Relaxed crystal structures

Ti3VB4 (Pm), relaxed in PBEsol:
{"group": "Pm", "cell": {"a": 5.956, "b": 3.004, "c": 4.469, "beta": 89.25}, "sites": [["V", "1a", 0.177, 0, 0.123], ["Ti", "1b", 0.3191, 0.5, 0.623], ["Ti", "1b", 0.8254, 0.5, 0.8808], ["Ti", "1a", 0.6741, 0, 0.3769], ["B", "1a", 0.0299, 0, 0.5958], ["B", "1b", 0.4609, 0.5, 0.1058], ["B", "1b", 0.9719, 0.5, 0.3917], ["B", "1a", 0.5241, 0, 0.9016]]}
